Relaxed point defects in CdInPS (R3m)

Each is one defect in a periodic cell, named by the atoms that it adds and removes. Nearby atoms may have rearranged, and its site needn't be the most stable one. Unless it was free, the lattice is the bulk crystal's, which may come from another functional.

Ge in place of one Cd atom (Cd11GeIn12P12S12, charge +2), relaxed in r2SCAN+rVV10:
48
Lattice="-8.2957 2.3947 -6.7905 -2.0739 -8.3816 -6.7905 -10.3696 1.1974 6.7905" pbc="T T T"
P -10.354 -5.977 -11.234
In -10.384 -3.534 -10.308
S -10.357 -3.599 -7.781
S -14.566 -3.603 -7.712
S -6.237 -3.6 -7.69
S -3.925 -7.305 -7.623
S -8.289 0.252 -7.624
Cd -12.452 -4.778 -6.825
Cd -8.328 -4.809 -6.752
Cd -10.428 -1.219 -6.802
Cd -16.564 -4.85 -6.709
P -12.439 -4.77 -4.279
P -4.188 -4.796 -4.26
P -14.516 -1.194 -4.262
P -10.358 -1.222 -4.288
P -6.246 -1.229 -4.259
P -12.456 2.415 -4.287
P -16.554 -4.784 -4.182
P -8.333 -4.812 -4.211
P -18.643 -1.169 -4.185
In -10.412 1.17 -3.557
In -14.457 -6.018 -3.499
In -10.418 -6.013 -3.485
In -12.445 -2.379 -3.476
In -4.154 -2.4 -3.485
In -14.505 1.191 -3.474
In -6.177 1.156 -3.517
In -6.251 -5.993 -3.442
In -16.565 -2.379 -3.425
In -8.314 -2.42 -3.443
S -4.157 -2.4 -0.962
S -10.315 1.23 -1.029
S -6.222 1.21 -0.991
S -12.439 -2.39 -0.945
S -8.332 -2.431 -0.921
S -14.511 1.2 -0.943
S -10.57 -6.103 -0.801
Cd -12.391 0.03 -0.053
Ge -12.437 -7.181 -0.005
Cd -6.241 -3.601 0
Cd -14.498 -3.546 0.018
Cd -16.54 -0.006 0.02
Cd -8.293 -0.013 -0.035
Cd -4.2 -0.042 -0.009
Cd -10.411 -3.545 0.077
P -12.456 -0.007 2.495
P -8.277 -0.005 2.512
In -10.366 -1.132 3.287

Ge in place of one Cd atom (Cd24GeIn25P25S25), relaxed in r2SCAN+rVV10:
100
Lattice="10.3696 5.9869 -6.7905 10.3696 -5.9869 6.7905 0 -11.9737 -6.7905" pbc="T T T"
P 10.364 -5.993 -11.265
In 8.305 -7.182 -10.339
In 12.422 -7.177 -10.334
In 10.368 -3.619 -10.337
S 10.371 -10.775 -7.75
S 8.324 -7.168 -7.798
S 12.42 -7.167 -7.792
S 10.372 -3.624 -7.794
S 6.294 -10.766 -7.728
S 14.463 -10.768 -7.736
S 18.544 -10.754 -7.696
S 2.273 -10.669 -7.708
S 16.574 -7.169 -7.726
S 4.197 -7.13 -7.728
S 6.225 -3.592 -7.75
S 14.519 -3.592 -7.743
S 8.276 -0.051 -7.736
S 12.447 -0.025 -7.727
S 10.332 3.484 -7.695
Cd 4.249 -11.976 -6.781
Cd 6.259 -8.364 -6.812
Cd 10.371 -8.377 -6.814
Cd 14.485 -8.365 -6.818
Cd 18.648 -8.357 -6.791
Cd 2.129 -8.302 -6.783
Cd 8.301 -4.793 -6.813
Cd 12.439 -4.793 -6.811
Cd 10.367 -1.237 -6.818
Cd 12.455 2.364 -6.792
P 4.153 -11.975 -4.262
P 8.291 -11.984 -4.251
P 12.443 -11.985 -4.255
P 16.579 -11.973 -4.269
P 2.079 -8.38 -4.264
P 6.225 -8.382 -4.279
P 10.367 -8.385 -4.278
P 14.506 -8.383 -4.284
P 18.658 -8.383 -4.271
P 4.138 -4.794 -4.251
P 8.293 -4.793 -4.278
P 12.438 -4.793 -4.276
P 16.589 -4.797 -4.259
P 6.212 -1.197 -4.253
P 10.362 -1.208 -4.284
P 14.511 -1.198 -4.26
P 8.291 2.379 -4.271
P 12.442 2.386 -4.273
In 6.213 -13.178 -3.458
In 10.367 -13.177 -3.456
In 14.52 -13.176 -3.461
In 4.152 -9.579 -3.482
In 8.295 -9.582 -3.473
In 12.438 -9.582 -3.473
In 16.581 -9.577 -3.488
In 2.065 -5.995 -3.458
In 6.221 -5.991 -3.474
In 10.365 -5.991 -3.474
In 14.509 -5.993 -3.475
In 18.665 -5.995 -3.471
In 4.142 -2.399 -3.456
In 8.291 -2.4 -3.473
In 12.435 -2.399 -3.475
In 16.583 -2.401 -3.47
In 6.22 1.198 -3.46
In 10.368 1.187 -3.489
In 14.513 1.198 -3.471
S 10.374 -13.174 -0.928
S 8.295 -9.572 -0.942
S 12.436 -9.569 -0.94
S 6.228 -5.994 -0.942
S 10.366 -5.99 -0.941
S 14.496 -6.004 -0.942
S 4.149 -2.396 -0.929
S 8.302 -2.409 -0.94
S 12.418 -2.406 -0.942
S 16.571 -2.407 -0.947
Cd 6.219 -10.767 -0.001
Cd 10.365 -10.773 0.002
Cd 14.519 -10.74 0.01
Cd 4.154 -7.193 -0.001
Cd 8.298 -7.185 0.019
Cd 12.425 -7.186 0.035
Cd 16.565 -7.202 0.006
Cd 18.602 -3.666 0.001
Cd 6.225 -3.602 0.001
Cd 10.36 -3.61 0.036
Cd 14.496 -3.605 -0.018
Cd 8.33 -0.019 0.01
Cd 12.414 -0.015 0.004
Cd 16.494 -0.02 0.002
P 10.367 -10.778 2.533
P 6.221 -3.595 2.53
P 14.525 -3.59 2.506
P 8.294 -7.187 2.553
P 12.433 -7.178 2.575
P 10.372 -3.608 2.576
In 10.36 -8.396 3.353
In 8.28 -4.793 3.354
In 12.475 -4.775 3.361
Ge 10.391 -5.97 6.529

Ge in place of one Cd atom (Cd24GeIn25P25S25, charge +1, atomic moments summing to 0.7 μB), relaxed in r2SCAN+rVV10:
100
Lattice="10.3696 5.9869 -6.7905 10.3696 -5.9869 6.7905 0 -11.9737 -6.7905" pbc="T T T"
P 10.368 -5.988 -11.167
In 8.265 -7.203 -10.313
In 12.469 -7.2 -10.302
In 10.369 -3.563 -10.304
S 8.318 -7.17 -7.79
S 12.415 -7.168 -7.779
S 10.367 -3.621 -7.782
S 2.024 -10.806 -7.678
S 6.217 -10.767 -7.735
S 10.367 -10.779 -7.741
S 14.526 -10.768 -7.738
S 18.725 -10.821 -7.68
S 4.15 -7.192 -7.734
S 16.593 -7.202 -7.732
S 6.218 -3.592 -7.74
S 14.522 -3.587 -7.73
S 8.306 0.005 -7.74
S 12.428 0.016 -7.732
S 10.363 3.676 -7.678
Cd 6.245 -8.367 -6.81
Cd 10.364 -8.384 -6.807
Cd 14.489 -8.367 -6.81
Cd 8.292 -4.792 -6.808
Cd 12.442 -4.788 -6.806
Cd 10.368 -1.226 -6.812
P 4.154 -11.958 -4.258
P 8.294 -11.971 -4.27
P 12.446 -11.969 -4.272
P 16.582 -11.959 -4.267
P 2.088 -8.379 -4.258
P 6.231 -8.376 -4.279
P 10.368 -8.38 -4.277
P 14.506 -8.376 -4.281
P 18.651 -8.385 -4.267
P 4.149 -4.791 -4.27
P 8.297 -4.793 -4.278
P 12.441 -4.792 -4.276
P 16.587 -4.795 -4.274
P 6.227 -1.199 -4.274
P 10.369 -1.213 -4.282
P 14.512 -1.199 -4.274
P 8.303 2.379 -4.269
P 12.433 2.384 -4.265
In 6.23 -13.166 -3.467
In 10.372 -13.151 -3.471
In 14.509 -13.164 -3.468
In 4.168 -9.564 -3.461
In 8.299 -9.576 -3.476
In 12.438 -9.575 -3.475
In 16.57 -9.567 -3.471
In 2.081 -5.978 -3.465
In 6.226 -5.985 -3.477
In 10.369 -5.988 -3.478
In 14.512 -5.986 -3.476
In 18.656 -5.984 -3.476
In 4.165 -2.402 -3.473
In 8.297 -2.402 -3.477
In 12.442 -2.402 -3.476
In 16.574 -2.405 -3.479
In 6.222 1.186 -3.469
In 10.367 1.17 -3.472
In 14.515 1.187 -3.473
S 10.371 -13.159 -0.938
S 8.297 -9.577 -0.945
S 12.44 -9.573 -0.943
S 6.224 -5.985 -0.945
S 10.37 -5.986 -0.944
S 14.513 -5.989 -0.944
S 4.158 -2.395 -0.94
S 8.299 -2.398 -0.944
S 12.439 -2.396 -0.944
S 16.576 -2.404 -0.946
Cd 8.303 -14.341 0.006
Cd 12.441 -14.328 0.018
Cd 6.224 -10.782 -0.013
Cd 10.368 -10.758 0.014
Cd 14.513 -10.775 -0.01
Cd 4.143 -7.176 -0.013
Cd 8.297 -7.183 -0.008
Cd 12.439 -7.182 0.001
Cd 16.59 -7.185 -0.014
Cd 2.105 -3.595 0.009
Cd 6.236 -3.601 0.011
Cd 10.369 -3.596 0
Cd 14.496 -3.603 0.01
Cd 18.622 -3.611 0.004
Cd 4.185 -0.019 0.018
Cd 8.295 -0.003 -0.01
Cd 12.441 0 -0.012
Cd 16.551 -0.028 0.006
P 8.285 -7.19 2.534
P 12.452 -7.186 2.546
P 10.371 -3.581 2.545
P 10.369 -10.771 2.557
P 6.224 -3.593 2.555
P 14.517 -3.591 2.552
In 10.368 -8.364 3.309
In 8.308 -4.798 3.306
In 12.438 -4.791 3.314
Ge 10.369 -5.982 6.731

Ge in place of one Cd atom (Cd11GeIn12P12S12, charge +2), loosely relaxed in HSE06:
48
Lattice="-8.2957 2.3947 -6.7905 -2.0739 -8.3816 -6.7905 -10.3696 1.1974 6.7905" pbc="T T T"
Ge -10.36 -5.982 -13.57
P -10.358 -5.982 -11.22
In -10.384 -3.534 -10.312
S -10.357 -3.593 -7.789
S -14.566 -3.605 -7.712
S -6.23 -3.596 -7.69
S -3.907 -7.316 -7.628
S -8.29 0.274 -7.628
Cd -12.45 -4.781 -6.827
Cd -8.328 -4.808 -6.758
Cd -10.433 -1.217 -6.799
Cd -16.566 -4.853 -6.712
P -12.439 -4.768 -4.276
P -4.189 -4.796 -4.254
P -14.515 -1.198 -4.257
P -10.359 -1.223 -4.281
P -6.249 -1.23 -4.253
P -12.461 2.417 -4.281
P -16.553 -4.782 -4.18
P -8.332 -4.811 -4.211
P -18.642 -1.169 -4.181
In -10.418 1.169 -3.558
In -14.455 -6.017 -3.506
In -10.417 -6.013 -3.496
In -12.445 -2.38 -3.474
In -4.158 -2.401 -3.485
In -14.505 1.187 -3.473
In -6.175 1.155 -3.52
In -6.251 -5.992 -3.439
In -16.564 -2.378 -3.422
In -8.315 -2.419 -3.439
S -4.157 -2.4 -0.968
S -10.319 1.227 -1.035
S -6.218 1.209 -0.998
S -12.438 -2.388 -0.949
S -8.333 -2.43 -0.922
S -14.509 1.2 -0.948
S -10.585 -6.112 -0.811
Cd -12.393 0.029 -0.053
Cd -6.242 -3.602 0
Cd -14.493 -3.545 0.02
Cd -16.539 -0.002 0.021
Cd -8.294 -0.01 -0.036
Cd -4.199 -0.046 -0.007
Cd -10.414 -3.544 0.075
P -12.457 -0.008 2.503
P -8.273 -0.005 2.516
In -10.363 -1.129 3.282

Ge in place of one Cd atom (Cd11GeIn12P12S12, charge +1, atomic moments summing to 0.7 μB), relaxed in HSE06:
48
Lattice="-8.2957 2.3947 -6.7905 -2.0739 -8.3816 -6.7905 -10.3696 1.1974 6.7905" pbc="T T T"
P -10.376 -5.984 -11.151
In -10.383 -3.56 -10.296
S -10.371 -3.603 -7.77
S -4.078 -7.242 -7.681
S -14.526 -3.59 -7.729
S -6.231 -3.588 -7.721
S -8.317 0.105 -7.677
Cd -16.562 -4.808 -6.762
Cd -12.448 -4.793 -6.803
Cd -8.316 -4.792 -6.781
Cd -10.422 -1.225 -6.799
P -12.447 -4.785 -4.257
P -4.172 -4.787 -4.264
P -14.52 -1.193 -4.256
P -10.374 -1.212 -4.272
P -6.238 -1.209 -4.261
P -12.466 2.406 -4.274
P -16.581 -4.78 -4.227
P -8.313 -4.794 -4.239
P -18.661 -1.177 -4.227
In -14.503 -5.998 -3.479
In -10.387 -5.989 -3.466
In -6.237 -5.987 -3.459
In -16.585 -2.38 -3.452
In -12.451 -2.39 -3.466
In -8.308 -2.401 -3.459
In -4.156 -2.394 -3.476
In -14.523 1.196 -3.467
In -10.408 1.182 -3.521
In -6.206 1.18 -3.503
S -4.159 -2.396 -0.954
S -10.356 1.212 -0.993
S -6.24 1.214 -0.977
S -10.422 -6.01 -0.88
S -12.447 -2.392 -0.942
S -8.307 -2.393 -0.938
S -14.522 1.205 -0.941
Ge -12.439 -7.173 -0.046
Cd -14.521 -3.569 0
Cd -6.239 -3.595 -0.002
Cd -10.381 -3.549 0.03
Cd -16.575 0.001 0.004
Cd -12.429 0.014 -0.026
Cd -8.31 0.007 -0.01
Cd -4.205 -0.02 -0.011
P -12.455 0.001 2.52
P -8.299 0.006 2.536
In -10.378 -1.164 3.317
